Relaxed structures from a DFT study of gaseous WCl5(OiPr); name: pentachloro(isopropoxo)tungsten

They can include metastable forms and fragments. An ion may have rearranged or come apart. Learned potentials proposed many of the starting structures.

The neutral form of WCl5(OiPr) (3 C, 5 Cl, 7 H, 1 O and 1 W atoms, singlet), relaxed in ωB97X-D3(BJ):
17
pbc="F F F"
W -2.049 -0.474 -0.545
Cl -3.976 -0.942 -1.695
Cl -1.516 -2.711 -0.692
Cl -1.084 -0.073 -2.618
Cl -2.707 1.72 -0.393
Cl -3.031 -0.87 1.475
C 1.724 -0.842 0.872
C 0.984 0.134 -0.027
C 1.235 1.601 0.273
O -0.424 -0.112 0.121
H 1.496 -0.644 1.93
H 1.443 -1.878 0.634
H 2.808 -0.729 0.719
H 1.185 -0.081 -1.09
H 0.634 2.24 -0.391
H 0.981 1.834 1.318
H 2.299 1.828 0.11

The cation of WCl5(OiPr) (3 C, 5 Cl, 7 H, 1 O and 1 W atoms, charge +1, doublet), relaxed in ωB97X-D3(BJ):
17
pbc="F F F"
W -1.771 -0.744 -0.734
Cl -4.176 -0.34 -0.483
Cl -2.021 -2.463 -2.094
Cl -1.905 0.768 -2.4
Cl -2.438 1.104 0.702
Cl -2.008 -2.005 1.12
C 1.39 -0.427 1.414
C 1.275 -0.046 -0.046
C 1.329 1.434 -0.356
O -0.049 -0.541 -0.52
H 0.646 0.107 2.024
H 1.274 -1.511 1.558
H 2.393 -0.141 1.765
H 1.973 -0.62 -0.674
H 1.16 1.629 -1.424
H 0.594 1.992 0.243
H 2.333 1.804 -0.096

The anion of WCl5(OiPr) (3 C, 5 Cl, 7 H, 1 O and 1 W atoms, charge -1, doublet), relaxed in ωB97X-D3(BJ):
17
pbc="F F F"
W -0.562 1.005 1.832
Cl -1.742 1.451 3.788
Cl -2.679 0.621 0.784
Cl -0.5 -1.283 2.531
Cl 1.493 1.398 2.893
Cl -0.637 3.261 1.193
C 1.351 -1.38 -0.734
C 0.066 -0.566 -0.732
C -0.24 0.127 -2.052
O 0.176 0.431 0.274
H 2.211 -0.743 -0.996
H 1.279 -2.198 -1.469
H 1.52 -1.812 0.263
H -0.784 -1.205 -0.437
H 0.589 0.794 -2.337
H -1.159 0.723 -1.954
H -0.383 -0.622 -2.847

The cation of WCl4(OiPr) (3 C, 4 Cl, 7 H, 1 O and 1 W atoms, charge +1, singlet), relaxed in ωB97X-D3(BJ):
16
pbc="F F F"
W -0.011 -2.136 -0.925
Cl 1.927 -1.81 -1.925
Cl -0.136 -2.867 1.181
Cl -1.83 -1.78 -2.116
Cl 0.012 -4.302 -1.535
C 1.296 1.363 0.515
C -0.031 0.646 0.675
C -1.262 1.473 0.36
O -0.025 -0.497 -0.24
H 2.143 0.691 0.717
H 1.337 2.189 1.241
H 1.396 1.786 -0.495
H -0.112 0.166 1.666
H -2.181 0.876 0.451
H -1.201 1.901 -0.652
H -1.321 2.302 1.082

The anion of WCl4(OiPr) (3 C, 4 Cl, 7 H, 1 O and 1 W atoms, charge -1, triplet), relaxed in ωB97X-D3(BJ):
16
pbc="F F F"
W -1.235 0.266 1.902
Cl -2.023 -1.902 2.536
Cl -3.369 0.895 1.291
Cl -0.301 0.568 3.993
Cl -0.459 2.48 1.302
C 1.661 -1.026 -0.849
C 0.641 0.039 -0.463
C -0.245 0.46 -1.628
O -0.176 -0.514 0.57
H 2.259 -1.319 0.027
H 1.15 -1.925 -1.231
H 2.341 -0.646 -1.629
H 1.159 0.927 -0.066
H -0.808 -0.408 -2.01
H 0.364 0.878 -2.447
H -0.958 1.229 -1.298
